Relaxed crystal structures

LuAu (Pm-3m), relaxed in PBE:
{"group": "Pm-3m", "cell": {"a": 3.535}, "sites": [["Lu", "1a", 0, 0, 0], ["Au", "1b", 0.5, 0.5, 0.5]]}

LuPd2Sb (Fm-3m), relaxed in PBE:
{"group": "Fm-3m", "cell": {"a": 6.756}, "sites": [["Lu", "4a", 0, 0, 0], ["Sb", "4b", 0.5, 0.5, 0.5], ["Pd", "8c", 0.25, 0.25, 0.25]]}

CaPd2Sb (Fm-3m), relaxed in PBE:
{"group": "Fm-3m", "cell": {"a": 6.797}, "sites": [["Ca", "4a", 0, 0, 0], ["Sb", "4b", 0.5, 0.5, 0.5], ["Pd", "8c", 0.25, 0.25, 0.25]]}

LuPd2Si (Pnma), relaxed in PBE:
{"group": "Pnma", "cell": {"a": 7.199, "b": 7.019, "c": 5.456}, "sites": [["Lu", "4c", 0.0255, 0.25, 0.137], ["Pd", "8d", 0.1796, 0.0519, 0.5951], ["Si", "4c", 0.3789, 0.25, 0.8638]]}

Lu3Pt4 (R-3), relaxed in PBE:
{"group": "R-3", "cell": {"a": 12.989, "c": 5.683}, "sites": [["Lu", "18f", 0.0425, 0.2116, 0.2346], ["Pt", "18f", 0.2693, 0.2174, 0.2812], ["Pt", "3a", 0, 0, 0], ["Pt", "3b", 0, 0, 0.5]]}

LuPtAuIn (F-43m), relaxed in PBE:
{"group": "F-43m", "cell": {"a": 6.835}, "sites": [["Lu", "4a", 0, 0, 0], ["In", "4b", 0.5, 0.5, 0.5], ["Pt", "4c", 0.25, 0.25, 0.25], ["Au", "4d", 0.75, 0.75, 0.75]]}

LuPd2Zn (Fm-3m), relaxed in PBE:
{"group": "Fm-3m", "cell": {"a": 6.542}, "sites": [["Lu", "4a", 0, 0, 0], ["Zn", "4b", 0.5, 0.5, 0.5], ["Pd", "8c", 0.25, 0.25, 0.25]]}

LuPd2Ga (Fm-3m), relaxed in PBE:
{"group": "Fm-3m", "cell": {"a": 6.552}, "sites": [["Lu", "4a", 0, 0, 0], ["Ga", "4b", 0.5, 0.5, 0.5], ["Pd", "8c", 0.25, 0.25, 0.25]]}

Lu2Pd4ZnSn (P4/mmm), relaxed in PBE:
{"group": "P4/mmm", "cell": {"a": 4.702, "c": 6.616}, "sites": [["Zn", "1a", 0, 0, 0], ["Lu", "1c", 0.5, 0.5, 0], ["Lu", "1b", 0, 0, 0.5], ["Sn", "1d", 0.5, 0.5, 0.5], ["Pd", "4i", 0, 0.5, 0.2414]]}

Lu2Pd4ZnIn (P4/mmm), relaxed in PBE:
{"group": "P4/mmm", "cell": {"a": 4.696, "c": 6.641}, "sites": [["Zn", "1a", 0, 0, 0], ["Lu", "1c", 0.5, 0.5, 0], ["Lu", "1b", 0, 0, 0.5], ["In", "1d", 0.5, 0.5, 0.5], ["Pd", "4i", 0, 0.5, 0.2413]]}

Lu2Pd4ZnSn (I41/amd), relaxed in PBE:
{"group": "I4_1/amd", "origin": 1, "cell": {"a": 6.627, "c": 13.325}, "sites": [["Zn", "4a", 0, 0, 0], ["Sn", "4b", 0, 0, 0.5], ["Lu", "8e", 0, 0, 0.2542], ["Pd", "16f", 0.233, 0.25, 0.125]]}
